Relaxed surfaces of Cu2FeSnSe4 (I-42m)

Miller indices refer to the conventional cell with roughly a = 5.8 Å, c = 11.3 Å. A slab's termination, or an adsorbate's site, needn't be the most stable one. Unless it was free, the lattice is the bulk crystal's, which may come from another functional.

A (001) slab (8 Cu, 4 Fe, 16 Se and 4 Sn atoms), relaxed in r2SCAN:
32
Lattice="8.1051 0 0 0 8.1051 0 0 0 25.4784" pbc="T T F"
Cu 2.026 2.026 8.417
Se 4.267 1.979 8.409
Se 7.891 2.073 8.409
Se 0.214 6.032 8.409
Se 3.838 6.126 8.409
Cu 6.079 6.079 8.417
Fe 4.053 0 9.864
Fe 0 4.053 9.864
Sn 0 0 9.968
Sn 4.053 4.053 9.968
Se 2.156 0.007 11.437
Se 1.897 4.045 11.437
Se 6.208 4.06 11.437
Se 5.95 8.098 11.437
Cu 6.079 2.026 12.732
Cu 2.026 6.079 12.732
Cu 2.026 2.026 12.75
Cu 6.079 6.079 12.75
Se 8.098 1.901 14.04
Se 4.06 2.151 14.04
Se 4.045 5.954 14.04
Se 0.007 6.204 14.04
Sn 4.053 0 15.513
Sn 0 4.053 15.513
Fe 0 0 15.611
Fe 4.053 4.053 15.611
Se 1.976 0.214 17.068
Cu 6.079 2.026 17.062
Se 2.076 3.838 17.068
Se 6.029 4.267 17.068
Cu 2.026 6.079 17.062
Se 6.129 7.891 17.068

A (001) slab (8 Cu, 4 Fe, 16 Se and 4 Sn atoms), relaxed in r2SCAN with the first 16 atoms held:
32
Lattice="8.1051 0 0 0 8.1051 0 0 0 24.1732" pbc="T T F"
Sn 0 0 9.94
Fe 4.053 0 9.94
Fe 0 4.053 9.94
Sn 4.053 4.053 9.94
Se 2.124 0 11.434
Se 5.981 0 11.434
Se 1.929 4.053 11.434
Se 6.176 4.053 11.434
Cu 2.026 2.026 12.739
Cu 6.079 2.026 12.739
Cu 2.026 6.079 12.739
Cu 6.079 6.079 12.739
Se 0 1.929 14.044
Se 4.053 2.124 14.044
Se 4.053 5.981 14.044
Se 0 6.176 14.044
Cu 2.026 2.026 7.482
Cu 6.079 2.026 7.482
Cu 2.026 6.079 7.482
Cu 6.079 6.079 7.482
Se 4.053 1.813 8.284
Se 0 2.239 8.284
Se 0 5.866 8.284
Se 4.053 6.292 8.284
Fe 0 0 15.592
Sn 4.053 0 15.621
Sn 0 4.053 15.622
Fe 4.053 4.053 15.593
Se 1.91 0 16.987
Se 6.195 0 16.987
Se 2.143 4.053 16.988
Se 5.962 4.053 16.988

A (110) slab (8 Cu, 4 Fe, 16 Se and 4 Sn atoms, net moment 0.4 μB), relaxed in r2SCAN with the first 16 atoms held:
32
Lattice="6.9119 0 0 2.1598 6.5658 0 0 0 28.5612" pbc="T T F"
Se 3.325 2.407 11.193
Cu 3.456 0 11.29
Cu 1.08 3.283 11.29
Se 7.861 5.69 11.387
Fe 0 0 13.316
Se 6.991 2.439 13.316
Sn 4.536 3.283 13.316
Se 4.501 5.879 13.316
Se 7.861 5.69 15.245
Cu 3.456 0 15.342
Cu 1.08 3.283 15.342
Se 3.325 2.407 15.44
Sn 0 0 17.369
Se 6.877 2.596 17.369
Fe 4.536 3.283 17.369
Se 4.615 5.722 17.369
Se 7.93 5.74 7.098
Se 3.424 2.478 7.218
Cu 3.847 0.289 7.846
Cu 1.476 3.564 7.846
Fe 4.461 3.228 9.163
Sn 9.039 6.542 9.215
Se 6.818 2.59 9.304
Se 4.591 5.667 9.304
Se 3.384 2.449 19.276
Cu 3.395 0.043 19.458
Cu 1.102 3.211 19.458
Se 7.848 5.681 19.475
Fe 0.524 0.379 20.672
Se 6.996 2.545 21.5
Se 4.604 5.851 21.5
Sn 4.36 3.155 21.717

A (112) slab (8 Cu, 4 Fe, 16 Se and 4 Sn atoms, net moment 0.4 μB), relaxed in r2SCAN with the first 16 atoms held:
32
Lattice="6.9119 0 0 0 8.1051 0 0 0 25.0049" pbc="T T F"
Se 5.485 2.124 10.423
Se 5.485 5.981 10.423
Se 2.239 0 10.455
Se 2.125 4.053 10.613
Sn 6.696 0 11.299
Cu 3.24 2.026 11.299
Fe 6.696 4.053 11.299
Cu 3.24 6.079 11.299
Se 3.109 1.929 13.706
Se 6.775 4.053 13.738
Se 3.109 6.176 13.706
Se 6.661 0 13.896
Fe 4.32 0 14.582
Cu 0.864 2.026 14.582
Sn 4.32 4.053 14.582
Cu 0.864 6.079 14.582
Se 4.564 4.053 7.113
Se 0.907 1.945 7.172
Se 0.907 6.16 7.172
Se 4.38 0 7.425
Fe 2.133 0 7.962
Cu 5.517 2.025 7.967
Sn 2.18 4.053 7.984
Cu 5.517 6.08 7.967
Se 4.261 0 17.022
Se 0.843 1.978 17.019
Fe 1.976 4.053 17.043
Se 0.843 6.127 17.019
Cu 5.445 1.978 17.183
Se 4.365 4.053 17.248
Cu 5.445 6.127 17.183
Sn 1.991 0 18.463

A (111) slab (24 Cu, 12 Fe, 48 Se and 12 Sn atoms), relaxed in r2SCAN with the first 38 atoms held:
96
Lattice="8.1051 0 0 0 23.8182 0 0 0 25.2951" pbc="T T F"
Fe 0 2.758 10.534
Sn 4.053 2.758 10.534
Sn 0 14.667 10.534
Fe 4.053 14.667 10.534
Se 4.053 7.274 10.951
Se 0 19.183 10.951
Se 0 7.341 11.134
Se 4.053 19.25 11.134
Cu 2.026 6.08 11.486
Cu 6.079 6.08 11.486
Cu 2.026 17.989 11.486
Cu 6.079 17.989 11.486
Se 1.929 10.807 11.931
Se 6.176 10.807 11.931
Se 2.124 22.716 11.931
Se 5.981 22.716 11.931
Fe 0 9.402 12.439
Sn 4.053 9.402 12.439
Sn 0 21.311 12.439
Fe 4.053 21.311 12.439
Se 0 2.009 12.856
Se 4.053 13.918 12.856
Se 4.053 2.076 13.039
Se 0 13.985 13.039
Cu 2.026 0.815 13.392
Cu 6.079 0.815 13.392
Cu 2.026 12.724 13.392
Cu 6.079 12.724 13.392
Se 2.124 5.542 13.836
Se 5.981 5.542 13.836
Se 1.929 17.451 13.836
Se 6.176 17.451 13.836
Sn 0 4.137 14.344
Fe 4.053 4.137 14.344
Fe 0 16.046 14.344
Sn 4.053 16.046 14.344
Se 0 8.653 14.761
Se 4.053 20.562 14.761
Se 0 6.117 7.107
Se 4.053 18.027 7.107
Se 4.053 6.212 7.329
Se 0 18.121 7.329
Cu 2.008 5.471 8.098
Cu 6.097 5.471 8.098
Cu 2.045 17.38 8.098
Cu 6.06 17.38 8.098
Se 2.111 9.564 8.172
Se 5.994 9.564 8.172
Se 1.942 21.473 8.172
Se 6.164 21.473 8.172
Sn 0 8.154 8.611
Fe 4.053 8.158 8.606
Fe 0 20.067 8.606
Sn 4.053 20.064 8.611
Se 4.053 0.76 8.996
Se 0 12.669 8.996
Se 0 0.786 9.369
Se 4.053 12.695 9.369
Cu 2.005 11.513 9.592
Cu 6.1 11.513 9.592
Cu 2.048 23.422 9.592
Cu 6.058 23.422 9.592
Se 1.921 4.168 10.054
Se 6.184 4.168 10.054
Se 2.132 16.077 10.054
Se 5.973 16.077 10.054
Se 4.053 8.608 14.925
Se 0 20.518 14.925
Cu 1.959 7.39 15.414
Cu 6.146 7.39 15.414
Fe 4.053 10.96 15.42
Cu 2.094 19.299 15.414
Cu 6.011 19.299 15.414
Fe 0 22.869 15.42
Se 2.064 0.187 15.75
Se 6.041 0.187 15.75
Se 1.989 12.096 15.75
Se 6.116 12.096 15.75
Cu 2.047 2.393 16.505
Cu 6.058 2.393 16.505
Cu 2.006 14.302 16.505
Cu 6.1 14.302 16.505
Se 4.053 3.567 16.68
Sn 0 10.48 16.744
Se 0 15.476 16.68
Sn 4.053 22.389 16.744
Se 0 3.514 16.892
Se 4.053 15.423 16.892
Fe 0 5.953 17.302
Fe 4.053 17.862 17.302
Se 2.021 7.105 17.766
Se 6.084 7.105 17.766
Se 2.032 19.014 17.766
Se 6.073 19.014 17.766
Sn 4.053 5.541 18.593
Sn 0 17.45 18.593
